Relaxed structures: Cmcm CaSO4(010) on P43212 ZnP2(001)

1 cell of CaSO4(010) on 2 of ZnP2(001), with [001] along [110]; the film is strained by +2.6% and +2.2% in the plane and −0.9% along its normal. The learned potential PET-MAD placed the film on the substrate, for up to three pairs of terminations. DFT then relaxed up to 6 Å on each side of the interface, with the rest of the substrate held and the rest of the film rigid, and the same atoms of each slab alone.

The interface (12 Ca, 48 O, 32 P, 12 S and 16 Zn atoms), relaxed in r2SCAN+rVV10:
120
Lattice="5.0366 5.0366 0 -5.0366 5.0366 0 0 0 50.4" pbc="T T F"
P -1.406 6.048 7.055
P 3.63 6.048 7.055
Zn -3.005 4.403 7.462
Zn 2.032 4.403 7.462
P 0.034 0.035 8.45
P 0.034 5.072 8.45
P -2.405 7.429 8.405
P 2.632 7.429 8.405
P 0.971 1.59 9.648
P 0.971 6.626 9.648
Zn -0.698 3.268 9.795
Zn -0.698 8.305 9.795
Zn -3.293 5.718 11.647
Zn 1.743 5.718 11.647
P -1.606 4.037 11.801
P 3.431 4.037 11.801
P -0.042 4.94 12.995
P -2.477 7.459 13.03
P 2.56 7.459 13.03
P -0.042 9.977 12.995
P -0.913 1.519 14.224
P -0.913 6.556 14.224
Zn 0.775 3.2 14.378
Zn 0.775 8.236 14.378
Zn -1.837 5.811 16.239
Zn 3.2 5.811 16.239
P -3.518 4.124 16.393
P 1.519 4.124 16.393
P 2.422 2.56 17.587
P -0.096 4.995 17.622
P 4.94 4.995 17.622
P 2.422 7.597 17.587
P -1 3.447 18.824
P -1.005 8.467 18.834
Zn 0.683 1.76 18.973
Zn 0.668 6.772 18.962
Zn -1.754 4.408 20.813
Zn 3.265 4.314 20.866
P 1.535 5.951 20.971
P -3.447 6.091 21.014
P -2.585 2.605 22.061
P 0.032 0.083 22.168
P 2.432 2.638 22.343
P 0.034 5.055 22.277
Zn -0.751 1.972 23.347
Zn -0.621 7.014 23.353
P 1.073 8.628 23.368
P 0.981 3.575 23.661
O -1.855 1.86 25.216
O 4.838 5.141 25.478
S 3.954 6.064 26.178
O -0.3 6.938 26.156
Ca 1.441 8.589 26.162
O -1.962 5.195 26.28
O 2.997 5.33 27.048
O -0.302 1.935 27.069
S -1.131 6.115 27.065
Ca 1.365 3.622 27.322
O -1.975 6.995 27.935
O -0.256 5.347 28.01
O 2.226 7.79 28.336
O 0.513 9.472 28.311
Ca 3.885 6.129 29.172
S 1.369 8.647 29.189
O 0.499 2.808 29.448
O 2.244 4.412 29.453
O -2.835 4.466 30.068
O 0.538 7.805 30.082
S 1.37 3.609 30.341
Ca -1.142 6.132 30.29
O 2.17 2.72 31.208
O 0.569 4.497 31.209
O -1.949 1.981 31.358
O 4.686 5.239 31.359
S 3.886 6.129 32.228
Ca 1.369 8.647 32.208
O -2.031 5.333 32.518
O -0.267 6.921 32.517
O -0.267 1.887 33.107
O 3.004 5.335 33.109
Ca 1.371 3.609 33.418
S -1.149 6.127 33.399
O -0.348 5.239 34.268
O -1.95 7.015 34.27
O -4.467 4.499 34.419
O 2.167 7.758 34.42
Ca 3.887 6.129 35.269
S 1.368 8.647 35.289
O 0.487 2.814 35.579
O 2.252 4.403 35.578
O -2.785 4.405 36.168
O 0.485 7.853 36.169
S 1.369 3.608 36.46
Ca -1.147 6.128 36.479
O 2.17 2.72 37.329
O 0.569 4.497 37.33
O -1.949 1.981 37.479
O 4.686 5.239 37.481
S 3.886 6.129 38.342
Ca 1.369 8.648 38.395
O -1.983 5.279 38.64
O -0.313 6.973 38.641
O -0.276 1.896 39.231
O 3.012 5.326 39.232
S -1.148 6.126 39.524
Ca 1.37 3.609 39.588
O -0.299 5.286 40.398
O -1.997 6.965 40.399
O 2.222 7.806 40.676
O 0.518 9.487 40.673
Ca 3.888 6.128 41.287
S 1.369 8.646 41.579
O 0.517 2.761 41.721
O 2.226 4.455 41.722
O -2.817 4.472 42.413
O 0.517 7.785 42.412
S 1.37 3.609 42.63
Ca -1.147 6.128 42.566
O 2.237 2.733 43.426
O 0.5 4.485 43.422

The strained slab of Cmcm CaSO4(010) alone (12 Ca, 48 O and 12 S atoms), relaxed in r2SCAN+rVV10:
72
Lattice="5.0366 5.0366 0 -5.0366 5.0366 0 0 0 32" pbc="T T F"
O 4.718 5.247 6.918
O 2.981 7 6.922
S 3.851 6.123 7.714
Ca 1.334 8.643 7.777
O -2.039 5.263 7.931
O -0.336 6.986 7.93
O -0.33 1.932 8.623
O 2.998 5.275 8.624
S -1.186 6.124 8.765
Ca 1.333 3.606 9.058
O -0.333 5.283 9.668
O -2.038 6.965 9.67
O 2.181 7.801 9.945
O 0.483 9.479 9.943
Ca 3.85 6.124 10.757
S 1.332 8.641 10.818
O 0.458 2.801 11.114
O 2.204 4.412 11.114
O -2.871 4.452 11.702
O 0.498 7.795 11.703
Ca -1.187 6.125 11.949
S 1.331 3.606 12.003
O 2.132 2.717 12.863
O 0.53 4.494 12.864
O 4.648 5.236 13.015
O 3.05 7.014 13.013
S 3.848 6.126 13.884
Ca 1.331 8.644 13.864
O -2.069 5.33 14.173
O -0.305 6.918 14.173
O -0.305 1.884 14.763
O 2.966 5.331 14.764
Ca 1.333 3.606 15.073
S -1.187 6.124 15.055
O -0.386 5.235 15.924
O -1.988 7.012 15.925
O 2.129 7.755 16.076
O 0.532 9.533 16.074
Ca 3.849 6.126 16.925
S 1.33 8.644 16.945
O 0.449 2.811 17.234
O 2.213 4.4 17.234
O -2.823 4.402 17.824
O 0.447 7.85 17.825
S 1.331 3.605 18.116
Ca -1.185 6.125 18.134
O 2.132 2.717 18.985
O 0.53 4.494 18.986
O 4.648 5.236 19.137
O 3.05 7.014 19.135
S 3.848 6.126 19.997
Ca 1.331 8.645 20.051
O -2.021 5.276 20.296
O -0.351 6.97 20.296
O -0.314 1.893 20.887
O 2.974 5.322 20.887
Ca 1.332 3.606 21.244
S -1.186 6.122 21.18
O -0.337 5.283 22.054
O -2.035 6.962 22.055
O 2.184 7.803 22.331
O 0.48 9.484 22.329
Ca 3.85 6.125 22.943
S 1.331 8.643 23.234
O 0.479 2.757 23.377
O 2.188 4.451 23.377
O -2.855 4.469 24.069
O 0.479 7.782 24.068
Ca -1.185 6.125 24.222
S 1.332 3.605 24.286
O 2.199 2.73 25.082
O 0.462 4.482 25.078
